Relaxed surfaces of Hf6OsTe2 (P-62m)

Miller indices refer to the conventional cell with roughly a = 7.7 Å, c = 3.6 Å. A slab's termination, or an adsorbate's site, needn't be the most stable one. Unless it was free, the lattice is the bulk crystal's, which may come from another functional.

A (10-10) slab (12 Hf, 2 Os and 4 Te atoms), relaxed in r2SCAN:
18
Lattice="3.5788 0 0 0 7.8053 0 0 0 27.177" pbc="T T F"
Hf 0 2.217 7.835
Te 1.789 7.686 7.889
Hf 1.789 4.74 8.429
Os 0 4.021 10.125
Hf 1.789 1.951 10.229
Hf 0 7.088 10.272
Hf 1.789 4.944 11.883
Te 1.789 0.058 12.488
Hf 0 2.416 12.905
Hf 0 6.319 14.272
Te 1.789 3.96 14.689
Hf 1.789 1.041 15.294
Hf 0 3.185 16.905
Hf 1.789 5.854 16.948
Os 0 0.118 17.052
Hf 1.789 0.837 18.748
Te 1.789 3.784 19.288
Hf 0 6.12 19.342

A (11-21) slab (24 Hf, 4 Os and 8 Te atoms), relaxed in r2SCAN with the first 18 atoms held:
36
Lattice="8.5866 0 0 -2.0559 8.3369 0 0 0 24.2318" pbc="T T F"
Hf 1.35 1.723 10.139
Os 2.983 3.808 10.138
Hf 5.896 7.527 10.661
Hf 5.504 4.284 10.796
Hf 2.841 6.37 10.796
Hf 4.405 1.231 11.195
Hf 0.14 4.571 11.195
Te 7.277 1.981 11.457
Te 0.182 7.539 11.457
Hf 2.841 3.627 12.777
Os 4.475 5.712 12.775
Hf 0.857 1.094 13.299
Hf 6.996 6.188 13.434
Hf 4.333 8.274 13.434
Hf 5.896 3.135 13.832
Hf 1.632 6.475 13.832
Te 3.729 1.107 14.094
Te 0.182 3.885 14.094
Os 1.442 1.84 7.625
Hf 6.486 8.28 7.709
Hf 4.025 2.437 8.229
Hf 1.402 4.491 8.229
Hf 4.349 5.552 8.278
Te 5.713 0.044 8.468
Te -1.325 5.557 8.468
Hf 7.33 2.617 8.664
Hf 0.786 7.743 8.664
Hf 4.223 5.391 15.356
Os 5.875 7.5 15.484
Hf 2.284 2.916 15.837
Hf 7.902 1.719 15.947
Hf -0.223 8.084 15.947
Hf 7.326 5.089 16.228
Hf 3.187 8.332 16.228
Te 5.333 3.005 16.895
Te 1.641 5.897 16.895

A (10-11) slab (24 Hf, 4 Os and 8 Te atoms), relaxed in r2SCAN with the first 14 atoms held:
36
Lattice="7.8053 0 0 3.9026 7.6485 0 0 0 27.3375" pbc="T T F"
Te 3.903 0.521 11.403
Hf 4.678 3.349 11.93
Os 7.805 3.349 11.93
Te 3.903 6.178 12.457
Hf 6.829 5.681 12.72
Hf 1.564 0.955 13.198
Hf 9.758 4.186 13.512
Hf 9.369 7.418 13.826
Hf 6.829 2.692 14.303
Te 3.903 2.195 14.566
Hf 4.678 5.024 15.093
Os 7.805 5.024 15.093
Te 7.805 0.204 15.62
Hf 6.829 7.356 15.883
Hf 9.155 3.896 7.852
Te 7.765 6.531 7.999
Hf 10.701 7.219 8.178
Os 7.819 1.797 8.843
Te 3.989 4.551 8.87
Hf 4.759 1.67 8.954
Hf 6.791 4.111 9.661
Hf 5.441 7.096 9.953
Hf 2.018 2.602 10.425
Hf 9.38 5.759 10.559
Hf 6.844 1.032 11.111
Hf 1.576 2.609 16.428
Hf 9.808 5.792 16.633
Hf 5.453 1.35 16.997
Hf 6.817 4.185 17.344
Te 4.02 3.781 18.077
Hf 4.656 6.667 18.094
Os 7.782 6.478 18.267
Hf 2.906 1.136 18.816
Te 7.832 1.813 19.167
Hf 9.251 4.362 19.194
Hf 9.695 7.392 19.546

A (21-30) slab (30 Hf, 5 Os and 10 Te atoms), relaxed in r2SCAN with the first 18 atoms held:
45
Lattice="3.5788 0 0 0 20.6509 0 0 0 28.5457" pbc="T T F"
Te 1.789 17.701 12.185
Hf 0 4.431 12.357
Hf 1.789 10.327 12.61
Te 1.789 13.276 13.037
Hf 1.789 7.005 13.249
Hf 1.789 1.844 13.251
Hf 0 15.635 13.372
Hf 0 19.762 13.381
Os 0 8.85 13.888
Te 1.789 4.425 14.74
Hf 0 11.806 14.912
Hf 1.789 17.702 15.165
Te 1.789 0 15.592
Hf 1.789 9.219 15.806
Hf 1.789 14.38 15.804
Hf 0 2.359 15.927
Hf 0 6.486 15.936
Os 0 16.226 16.443
Hf 1.789 16.229 7.654
Te 1.789 19.158 7.807
Hf 1.789 12.859 8.321
Hf 0 0.71 8.547
Os 0 14.69 8.683
Te 1.789 10.167 9.58
Hf 0 17.727 9.804
Hf 1.789 2.885 9.956
Te 1.789 5.905 10.404
Hf 1.789 15.093 10.67
Hf 1.789 20.267 10.712
Hf 0 12.306 10.837
Hf 0 8.245 10.98
Os 0 1.588 11.284
Te 1.789 11.787 17.403
Hf 0 19.221 17.411
Hf 1.789 4.394 17.65
Hf 0 9.624 18.15
Te 1.789 7.34 18.268
Hf 0 13.925 18.27
Hf 1.789 16.44 18.327
Hf 1.789 1.048 18.36
Os 0 3.009 19.169
Hf 0 5.511 19.815
Te 1.789 18.959 19.848
Hf 0 0.431 20.753
Hf 1.789 2.881 21.023

A (31-40) slab (36 Hf, 6 Os and 12 Te atoms), relaxed in r2SCAN with the first 20 atoms held:
54
Lattice="3.5788 0 0 0 28.1424 0 0 0 28.035" pbc="T T F"
Te 1.789 25.978 12.032
Hf 1.789 7.846 12.188
Hf 1.789 2.706 12.659
Os 0 9.742 12.657
Hf 0 28.138 13.036
Hf 1.789 18.673 13.124
Te 1.789 21.648 13.282
Hf 0 12.778 13.408
Hf 0 24.028 13.401
Te 1.789 5.412 13.907
Hf 1.789 15.422 14.063
Hf 1.789 10.283 14.533
Os 0 17.318 14.532
Hf 0 7.573 14.911
Hf 1.789 26.249 14.999
Te 1.789 1.082 15.157
Hf 0 3.462 15.276
Hf 0 20.355 15.283
Te 1.789 12.989 15.782
Hf 1.789 22.999 15.937
Te 1.789 27.019 7.533
Hf 1.789 24.091 7.653
Hf 0 1.13 8.071
Hf 1.789 20.802 8.635
Os 0 22.657 8.82
Hf 1.789 3.413 9.276
Te 1.789 6.408 9.429
Hf 0 25.782 9.66
Hf 0 8.7 9.94
Te 1.789 18.234 10.118
Hf 1.789 0.253 10.328
Os 0 2.274 10.729
Hf 1.789 23.244 10.764
Hf 1.789 10.961 11.204
Hf 0 20.479 11.191
Te 1.789 14.042 11.354
Hf 0 5.214 11.579
Hf 0 16.461 11.686
Hf 1.789 17.732 16.397
Hf 0 15.195 16.532
Os 0 24.965 16.502
Hf 1.789 5.643 16.803
Hf 0 10.925 16.809
Hf 0 27.943 17.096
Te 1.789 8.646 17.151
Te 1.789 20.407 17.711
Hf 1.789 2.361 17.821
Hf 0 22.646 18.335
Hf 1.789 25.202 18.34
Os 0 4.395 18.441
Hf 0 6.948 18.852
Te 1.789 27.907 19.558
Hf 0 1.967 20.256
Hf 1.789 4.438 20.298

A (11-20) slab (18 Hf, 3 Os and 6 Te atoms), relaxed in r2SCAN with the first 9 atoms held:
27
Lattice="3.5788 0 0 0 13.5192 0 0 0 25.7349" pbc="T T F"
Hf 1.789 5.068 11.403
Hf 1.789 8.451 11.403
Te 1.789 2.253 12.379
Os 0 6.76 12.379
Te 1.789 11.266 12.379
Hf 0 0 13.154
Hf 0 4.051 13.943
Hf 0 9.468 13.943
Hf 1.789 6.76 14.332
Hf 1.789 1.73 7.673
Hf 1.789 11.79 7.673
Os 0 0 8.362
Te 1.789 4.609 8.398
Te 1.789 8.91 8.398
Hf 0 6.76 9.411
Hf 0 2.762 10.044
Hf 0 10.757 10.044
Hf 1.789 0 10.393
Hf 1.789 1.711 15.267
Hf 1.789 11.808 15.267
Os 0 0 16.429
Te 1.789 4.505 16.395
Te 1.789 9.014 16.395
Hf 0 6.76 16.711
Hf 0 2.52 17.617
Hf 0 10.999 17.617
Hf 1.789 0 18.269

A (21-31) slab (30 Hf, 5 Os and 10 Te atoms), relaxed in r2SCAN with the first 18 atoms held:
45
Lattice="8.5866 0 0 -0.5643 10.5752 0 0 0 25.4707" pbc="T T F"
Hf 1.632 8.508 10.833
Hf 0.857 3.164 11.659
Hf 5.896 5.273 11.666
Te 0.182 6.065 11.733
Hf 6.389 2.077 12.078
Os 5.966 10.007 12.079
Te 3.729 3.374 12.426
Hf 0.465 0.057 12.599
Hf 4.333 7.988 12.6
Hf 3.688 0.435 12.912
Hf 2.349 5.666 13.738
Hf 7.388 7.775 13.746
Te 1.673 8.567 13.812
Os 8.022 1.934 14.159
Hf 7.88 4.579 14.158
Te 5.221 5.876 14.505
Hf 1.957 2.559 14.678
Hf 5.825 10.49 14.68
Hf 5.936 8.695 7.919
Os 3.062 4.821 8.028
Hf 2.839 7.499 8.018
Te 0.258 8.818 8.07
Hf 5.502 5.699 8.546
Hf 1.404 3.1 8.562
Hf 0.17 5.933 8.912
Te 7.226 3.399 9.402
Hf 7.945 0.522 9.637
Hf 4.347 2.955 9.614
Os 4.531 7.77 9.883
Hf 4.41 10.376 10.009
Te 2.226 0.851 10.233
Hf 2.828 5.49 10.449
Hf 7.1 8.142 10.566
Hf 5.129 2.982 15.013
Hf 3.828 8.086 15.692
Hf 0.397 10.393 15.741
Te 3.815 0.469 16.056
Hf 0.84 6.991 16.189
Os 0.863 4.393 16.372
Hf 3.361 5.082 16.621
Hf 7.788 2.342 16.696
Te 6.87 8.488 16.726
Hf 6.736 5.477 16.829
Hf 2.216 2.437 17.566
Te 5.264 3.334 18.113
